Relaxed surfaces of CaAlGeN3 (P21)

Miller indices refer to the conventional cell with roughly a = 5.8 Å, b = 5.2 Å, c = 5.8 Å, beta = 120.3°. A slab's termination, or an adsorbate's site, needn't be the most stable one. Unless it was free, the lattice is the bulk crystal's, which may come from another functional.

A (001) slab (6 Al, 6 Ca, 6 Ge and 18 N atoms), relaxed in r2SCAN:
36
Lattice="5.1582 0 0 0 5.7988 0 0 0 28.482" pbc="T T F"
Ca 5.093 3.985 7.411
N 4.521 1.704 7.572
N 2.246 3.716 7.84
Ge 2.818 2.029 7.919
N 1.918 0.802 8.888
Al 0.061 1.001 9.157
Al 2.647 4.908 9.222
N 4.509 5.052 9.484
N 4.979 2.122 10.669
Ge 0.037 3.954 10.819
N 1.892 4.358 10.884
Ca 2.428 1.988 10.971
N 4.46 4.441 12.482
Ge 2.618 4.78 12.549
Ca 5.042 0.95 12.774
N 2.387 0.747 13.013
N 1.875 3.632 13.795
Al 0.053 3.896 14.129
Al 2.632 2.029 14.353
N 4.454 2.294 14.687
N 4.967 5.179 15.469
Ca 2.463 4.975 15.708
Ge 0.039 1.146 15.933
N 1.881 1.485 16
Ca 5.007 3.937 17.511
N 4.471 1.567 17.598
Ge 2.616 1.971 17.663
N 2.4 3.804 17.813
N 1.93 0.874 18.997
Al 0.068 1.018 19.26
Al 2.64 4.924 19.325
N 4.497 5.124 19.594
N 4.825 2.21 20.641
Ge 0.239 3.897 20.563
N 1.942 4.222 20.91
Ca 2.514 1.941 21.071

A (100) slab (6 Al, 6 Ca, 6 Ge and 18 N atoms), relaxed in r2SCAN:
36
Lattice="5.1582 0 0 0 5.8195 0 0 0 28.4035" pbc="T T F"
Ca 5.093 1.864 7.396
N 4.536 4.134 7.562
N 2.258 2.096 7.845
Al 2.801 3.811 7.874
N 1.909 5.054 8.871
Ge 0.043 4.824 9.119
Ge 2.624 0.931 9.216
N 4.494 0.754 9.443
N 4.975 3.745 10.617
N 1.904 1.467 10.843
Al 0.061 1.883 10.806
Ca 2.439 3.82 10.949
Al 2.641 1.042 12.499
N 4.47 1.421 12.466
Ca 5.043 4.941 12.708
N 2.393 5.077 12.987
N 1.871 2.212 13.78
Ge 0.034 1.944 14.076
Ge 2.613 3.832 14.327
N 4.45 3.564 14.624
N 4.972 0.699 15.416
Ca 2.464 0.835 15.696
N 1.891 4.355 15.938
Al 0.061 4.734 15.905
Ca 5.019 1.956 17.454
Al 2.64 3.893 17.597
N 4.484 4.309 17.561
N 2.396 2.031 17.786
N 1.915 5.022 18.96
Ge 0.045 4.845 19.188
Ge 2.623 0.952 19.285
N 4.488 0.722 19.532
Al 0.222 1.965 20.529
N 4.837 3.68 20.559
N 1.957 1.642 20.842
Ca 2.514 3.912 21.007

A (001) slab (8 Al, 8 Ca, 8 Ge and 24 N atoms), relaxed in r2SCAN with the first 16 atoms held:
48
Lattice="5.1582 0 0 0 5.7988 0 0 0 33.5094" pbc="T T F"
N 1.906 3.689 13.854
Al 0.071 3.891 14.186
Al 2.65 2.035 14.296
N 4.486 2.236 14.628
N 4.972 5.117 15.579
Ca 2.476 4.938 15.818
Ge 0.049 1.117 15.907
N 1.897 1.482 15.945
N 4.476 1.576 17.565
Ge 2.628 1.941 17.603
Ca 5.056 3.919 17.691
N 2.393 3.74 17.93
N 1.906 0.822 18.881
Al 0.071 1.023 19.214
Al 2.65 4.966 19.323
N 4.486 5.167 19.655
Ca 5.108 3.989 7.434
N 4.532 1.696 7.546
Ge 2.83 2.018 7.899
N 2.261 3.707 7.865
N 1.924 0.793 8.865
Al 0.072 1.014 9.139
Al 2.658 4.912 9.237
N 4.517 5.076 9.508
N 4.99 2.153 10.633
Ge 0.05 3.976 10.84
Ca 2.45 2.013 10.916
N 1.905 4.367 10.903
N 4.478 4.444 12.517
Ge 2.633 4.803 12.57
Ca 5.06 0.962 12.7
N 2.39 0.789 12.94
N 4.969 2.27 20.569
Ca 2.481 2.096 20.81
Ge 0.054 4.054 20.94
N 1.899 4.413 20.992
Ca 5.029 1.045 22.594
N 4.485 4.49 22.607
Ge 2.63 4.881 22.669
N 2.411 0.905 22.877
N 1.938 3.781 24.002
Al 0.079 3.945 24.272
Al 2.651 2.044 24.37
N 4.503 2.265 24.644
Ge 0.251 1.04 25.61
N 4.84 5.149 25.644
N 1.952 1.362 25.964
Ca 2.529 4.868 26.075
